Relaxed structures: P42/mnm IrO2(100) on Immm V3B4(001)

2 cells of IrO2(100) on 3 of V3B4(001), with [001] along [010]; the film is strained by −0.4% and −4.3% in the plane and +2.9% along its normal. The learned potential PET-MAD placed the film on the substrate, for up to three pairs of terminations. DFT then relaxed up to 6 Å on each side of the interface, with the rest of the substrate held and the rest of the film rigid, and the same atoms of each slab alone.

The interface (24 B, 12 Ir, 24 O and 18 V atoms), relaxed in r2SCAN+rVV10:
78
Lattice="0 3.0219 0 -8.9014 0 0 0 0 40.32" pbc="T T F"
V -5.933 1.509 7.149
V -2.966 1.509 7.149
V 0.001 1.509 7.149
B -7.416 3.016 7.667
B -4.449 3.016 7.667
B -1.482 3.016 7.667
B -5.934 3.021 8.634
B -2.967 3.021 8.634
B 0 3.021 8.634
V -7.418 1.51 9.534
V -4.451 1.51 9.534
V -1.484 1.51 9.534
B -5.935 3.02 10.365
B -2.968 3.02 10.365
B -0.001 3.02 10.365
B -7.418 0 11.297
B -4.451 0 11.297
B -1.484 0 11.297
V -5.934 1.511 11.967
V -2.967 1.511 11.967
V 0 1.511 11.967
V -7.418 0 13.607
V -4.451 0 13.607
V -1.484 0 13.607
B -8.897 1.511 14.261
B -5.925 1.511 14.284
B -2.976 1.511 14.275
B -7.407 1.511 15.198
B -4.455 1.511 15.233
B -1.481 1.511 15.188
V -8.889 0 16.032
V -5.919 0 16.083
V -2.971 0 16.063
B -7.409 1.511 16.924
B -1.481 1.511 16.905
B -4.473 1.511 17.029
B -2.968 1.511 17.763
B -0.023 1.511 17.82
B -5.933 1.511 17.934
V -7.473 0 18.444
V -1.52 0 18.511
V -4.386 0 18.769
O -2.742 0.001 19.95
O -7.607 0.001 20.213
Ir -6.317 1.512 20.39
Ir -1.655 1.512 20.696
O -5.061 0.001 20.883
O -0.707 0.001 21.492
O -7.254 1.511 22.226
O -2.973 1.511 22.18
Ir -4.01 0 22.834
Ir -8.343 0 22.959
O -4.966 1.511 23.679
O -0.434 1.511 23.771
O -7.092 0.001 24.418
O -2.766 0.001 24.387
Ir -6.168 1.512 25.224
Ir -1.762 1.512 25.2
O -5.274 0.001 26.087
O -0.824 0.001 26.087
O -7.498 1.512 26.653
O -3.047 1.512 26.653
Ir -8.408 0.005 27.52
Ir -3.957 0.005 27.52
O -4.871 1.515 28.389
O -0.42 1.515 28.389
O -7.1 0.004 28.965
O -2.649 0.004 28.965
Ir -6.177 1.516 29.839
Ir -1.726 1.516 29.839
O -5.216 0.006 30.672
O -0.766 0.006 30.672
O -7.48 1.515 31.285
O -3.03 1.515 31.285
Ir -8.439 0.005 32.16
Ir -3.988 0.005 32.16
O -4.509 1.516 33.222
O -0.058 1.516 33.222

The strained slab of P42/mnm IrO2(100) alone (12 Ir and 24 O atoms), relaxed in r2SCAN+rVV10:
36
Lattice="0 3.0219 0 -8.9014 0 0 0 0 26.88" pbc="T T F"
O -6.884 0.003 6.704
O -2.433 0.003 6.704
Ir -6.169 1.514 7.639
Ir -1.718 1.514 7.639
O -5.137 0.003 8.441
O -0.687 0.003 8.441
O -7.319 1.513 9.216
O -2.868 1.513 9.216
Ir -8.367 0.002 9.951
Ir -3.916 0.003 9.951
O -4.859 1.513 10.813
O -0.408 1.513 10.813
O -7.073 0.003 11.437
O -2.622 0.003 11.437
Ir -6.143 1.513 12.287
Ir -1.692 1.513 12.287
O -5.228 0.003 13.158
O -0.778 0.003 13.158
O -7.452 1.514 13.724
O -3.002 1.514 13.724
Ir -8.362 0.007 14.591
Ir -3.911 0.007 14.591
O -4.825 1.517 15.461
O -0.374 1.517 15.461
O -7.054 0.006 16.036
O -2.604 0.006 16.036
Ir -6.131 1.518 16.91
Ir -1.68 1.518 16.91
O -5.171 0.007 17.743
O -0.72 0.007 17.743
O -7.435 1.517 18.356
O -2.984 1.517 18.356
Ir -8.393 0.007 19.231
Ir -3.943 0.007 19.231
O -4.463 1.518 20.293
O -0.012 1.518 20.293
